Relaxed structures: Fm-3m RbF(100) on Cmc21 Bi2SiO5(110)

6 cells of RbF(100) on 2 of Bi2SiO5(110), with [001] along [001]; the film is strained by −4.0% and −5.0% in the plane and +2.1% along its normal. The learned potential PET-MAD placed the film on the substrate, for up to three pairs of terminations. DFT then relaxed up to 6 Å on each side of the interface, with the rest of the substrate held and the rest of the film rigid, and the same atoms of each slab alone.

The interface (32 Bi, 42 F, 80 O, 42 Rb and 16 Si atoms), relaxed in r2SCAN+rVV10:
212
Lattice="5.3101 0 0 0 16.0916 0 0 0 53.76" pbc="T T F"
Bi 4.846 4.346 7.175
Bi 4.846 12.392 7.175
O 3.321 5.763 7.664
O 3.321 13.808 7.664
O 3.7 2.759 7.766
O 3.7 10.805 7.766
O 3.202 0.245 8.796
O 0.659 3.653 8.781
O 3.202 8.29 8.796
O 0.659 11.699 8.781
Si 3.053 6.719 8.943
Si 3.053 14.765 8.943
Bi 5.043 1.538 8.968
Bi 5.043 9.583 8.968
O 1.515 6.429 9.507
O 1.515 14.475 9.507
O 4.144 6.163 10.066
O 4.144 14.209 10.066
Bi 2.441 3.776 10.289
Bi 2.441 11.821 10.289
Si 0.353 6.205 10.681
Si 0.353 14.251 10.681
O 4.101 2.148 10.779
O 4.101 10.194 10.779
O 1.429 2.044 10.969
O 1.429 10.09 10.969
O 0.705 4.795 11.359
O 0.705 12.841 11.359
O 0.42 7.441 11.703
O 0.42 15.487 11.703
Bi 2.646 0.336 11.85
Bi 2.646 8.382 11.85
Bi 5.302 2.786 12.527
Bi 5.302 10.832 12.527
O 3.047 3.943 12.597
O 3.047 11.989 12.597
O 4.106 1.097 13.41
O 4.106 9.143 13.41
O 1.451 1.062 13.508
O 3.047 6.556 13.541
O 1.451 9.107 13.508
O 3.047 14.602 13.541
Si 2.939 4.976 13.825
Si 2.939 13.022 13.825
Bi 0.021 7.507 14.162
Bi 0.021 15.553 14.162
O 1.522 4.688 14.624
O 1.522 12.733 14.624
O 4.177 4.599 14.869
O 4.177 12.645 14.869
Bi 2.676 1.78 15.331
Bi 2.676 9.825 15.331
Si 0.284 4.311 15.667
Si 0.284 12.357 15.667
O 4.106 0.179 15.985
O 0.392 2.731 15.952
O 4.106 8.225 15.985
O 0.392 10.777 15.952
O 1.451 0.144 16.083
O 1.451 8.19 16.083
O 0.392 5.344 16.896
O 0.392 13.39 16.896
Bi 2.676 6.473 17.026
Bi 2.676 14.518 17.026
Bi 0.021 0.957 17.608
Bi 0.021 9.003 17.608
O 3.047 2.085 17.739
O 3.047 10.131 17.739
O 1.451 7.25 18.65
O 4.106 7.285 18.552
O 1.451 15.296 18.65
O 4.106 15.331 18.552
O 3.047 4.699 18.683
O 3.047 12.744 18.683
Si 2.939 3.119 18.967
Si 2.939 11.165 18.967
Bi 0.021 5.65 19.303
Bi 0.021 13.696 19.303
O 1.522 2.83 19.766
O 1.522 10.876 19.766
O 4.177 2.742 20.011
O 4.177 10.788 20.011
Bi 2.676 7.968 20.473
Bi 2.676 16.014 20.473
Si 0.284 2.453 20.809
Si 0.284 10.499 20.809
O 0.392 0.874 21.093
O 4.106 6.368 21.127
O 0.392 8.919 21.093
O 4.106 14.414 21.127
O 1.451 6.332 21.225
O 1.451 14.378 21.225
O 0.42 3.489 22.039
O 0.411 11.528 22.043
Bi 2.675 12.769 22.248
Bi 2.554 4.682 22.257
O 3.172 0.487 22.722
Bi 5.262 7.22 22.73
O 3.064 8.496 22.724
Bi 5.289 15.258 22.745
O 3.988 5.551 23.841
O 4.07 13.582 23.809
O 1.376 5.511 23.894
O 1.463 13.583 23.905
Si 2.911 1.172 24.139
Si 2.884 9.213 24.139
O 2.855 2.775 24.326
O 3.047 10.808 24.328
O 1.48 0.597 24.713
Bi 5.231 3.908 24.734
O 1.399 8.833 24.747
Bi 0.094 11.93 24.686
O 4.138 0.588 25.104
O 4.067 8.483 25.057
Bi 2.6 6.111 25.666
Bi 2.583 14.139 25.721
Si 0.289 0.567 25.898
Si 0.198 8.649 25.908
O 1.344 4.497 26.41
O 3.936 4.503 26.4
O 1.535 12.441 26.417
O 4.129 12.592 26.36
O 0.395 1.96 26.705
O 0.523 7.309 26.678
O 5.305 10.039 26.701
O 0.525 15.286 26.654
Bi 2.554 2.86 26.849
Bi 3.031 10.893 26.846
F 3.623 11.417 28.942
Rb 4.371 14.206 28.94
F 2.086 3.374 28.98
Rb 1.5 6.191 29.148
Rb 4.338 8.575 29.317
Rb 1.489 0.509 29.372
F 4.12 0.795 29.534
Rb 4.73 3.427 29.462
F 1.705 8.895 29.596
Rb 0.999 11.472 29.55
F 1.73 14.002 29.606
F 4.136 5.983 29.676
F 1.561 0.713 32.237
F 1.547 5.996 32.213
F 4.276 8.762 32.214
F 4.304 14.032 32.21
Rb 4.225 0.621 32.257
F 4.399 3.336 32.267
Rb 1.74 3.361 32.269
Rb 4.214 6.057 32.325
Rb 1.61 8.679 32.285
F 1.407 11.391 32.308
Rb 4.064 11.406 32.292
Rb 1.635 14.102 32.286
Rb 1.588 0.666 35.113
F 4.243 0.666 35.113
F 1.588 3.348 35.113
Rb 4.243 3.348 35.113
Rb 1.588 6.03 35.113
F 4.243 6.03 35.113
F 1.588 8.712 35.113
Rb 4.243 8.712 35.113
Rb 1.588 11.393 35.113
F 4.243 11.393 35.113
F 1.588 14.076 35.113
Rb 4.243 14.076 35.113
F 1.588 0.666 37.965
Rb 4.243 0.666 37.965
Rb 1.588 3.348 37.965
F 4.243 3.348 37.965
F 1.588 6.03 37.965
Rb 4.243 6.03 37.965
Rb 1.588 8.712 37.965
F 4.243 8.712 37.965
F 1.588 11.393 37.965
Rb 4.243 11.393 37.965
Rb 1.588 14.076 37.965
F 4.243 14.076 37.965
Rb 1.588 0.666 40.818
F 4.243 0.666 40.818
F 1.588 3.348 40.818
Rb 4.243 3.348 40.818
Rb 1.588 6.03 40.818
F 4.243 6.03 40.818
F 1.588 8.712 40.818
Rb 4.243 8.712 40.818
Rb 1.588 11.393 40.818
F 4.243 11.393 40.818
F 1.588 14.076 40.818
Rb 4.243 14.076 40.818
F 1.591 0.673 43.703
Rb 4.246 0.672 43.662
Rb 1.591 3.354 43.662
F 4.246 3.355 43.703
F 1.591 6.037 43.703
Rb 4.246 6.036 43.662
Rb 1.591 8.717 43.662
F 4.246 8.719 43.703
F 1.591 11.401 43.703
Rb 4.246 11.399 43.662
Rb 1.591 14.081 43.662
F 4.246 14.082 43.703
Rb 1.585 0.668 46.548
F 4.239 0.668 46.471
F 1.584 3.35 46.471
Rb 4.24 3.35 46.548
Rb 1.585 6.032 46.548
F 4.239 6.032 46.471
F 1.584 8.714 46.471
Rb 4.24 8.714 46.548
Rb 1.585 11.396 46.548
F 4.239 11.396 46.471
F 1.584 14.078 46.471
Rb 4.24 14.078 46.548

The strained slab of Fm-3m RbF(100) alone (42 F and 42 Rb atoms), relaxed in r2SCAN+rVV10:
84
Lattice="5.3101 0 0 0 16.0916 0 0 0 30.24" pbc="T T F"
Rb 1.585 0.665 6.541
Rb 4.24 3.347 6.541
Rb 1.585 6.029 6.541
Rb 4.24 8.711 6.541
Rb 1.585 11.393 6.541
Rb 4.24 14.075 6.541
F 4.239 0.665 6.618
F 1.584 3.347 6.618
F 4.239 6.029 6.618
F 1.584 8.71 6.618
F 4.239 11.392 6.618
F 1.584 14.074 6.618
F 1.584 0.665 9.383
Rb 4.241 0.665 9.418
Rb 1.586 3.347 9.418
F 4.239 3.347 9.383
F 1.584 6.029 9.383
Rb 4.241 6.029 9.418
Rb 1.586 8.711 9.418
F 4.239 8.711 9.383
F 1.584 11.393 9.383
Rb 4.241 11.393 9.418
Rb 1.586 14.075 9.418
F 4.239 14.075 9.383
Rb 1.587 0.664 12.264
F 4.242 0.664 12.264
F 1.587 3.346 12.264
Rb 4.242 3.346 12.264
Rb 1.587 6.028 12.264
F 4.242 6.028 12.264
F 1.587 8.71 12.264
Rb 4.242 8.71 12.264
Rb 1.587 11.392 12.264
F 4.242 11.392 12.264
F 1.587 14.074 12.264
Rb 4.242 14.074 12.264
F 1.587 0.664 15.116
Rb 4.242 0.664 15.116
Rb 1.587 3.346 15.116
F 4.242 3.346 15.116
F 1.587 6.028 15.116
Rb 4.242 6.028 15.116
Rb 1.587 8.71 15.116
F 4.242 8.71 15.116
F 1.587 11.392 15.116
Rb 4.242 11.392 15.116
Rb 1.587 14.074 15.116
F 4.242 14.074 15.116
Rb 1.587 0.664 17.969
F 4.242 0.664 17.969
F 1.587 3.346 17.969
Rb 4.242 3.346 17.969
Rb 1.587 6.028 17.969
F 4.242 6.028 17.969
F 1.587 8.71 17.969
Rb 4.242 8.71 17.969
Rb 1.587 11.392 17.969
F 4.242 11.392 17.969
F 1.587 14.074 17.969
Rb 4.242 14.074 17.969
Rb 4.245 0.67 20.813
Rb 1.59 3.352 20.813
Rb 4.245 6.034 20.813
Rb 1.59 8.716 20.813
Rb 4.245 11.398 20.813
Rb 1.59 14.08 20.813
F 1.59 0.671 20.855
F 4.245 3.353 20.855
F 1.59 6.035 20.855
F 4.245 8.717 20.855
F 1.59 11.399 20.855
F 4.245 14.081 20.855
F 4.238 0.666 23.622
F 1.583 3.348 23.622
F 4.238 6.03 23.622
F 1.583 8.712 23.622
F 4.238 11.394 23.622
F 1.583 14.076 23.622
Rb 1.584 0.666 23.699
Rb 4.239 3.348 23.699
Rb 1.584 6.03 23.699
Rb 4.239 8.712 23.699
Rb 1.584 11.394 23.699
Rb 4.239 14.076 23.699
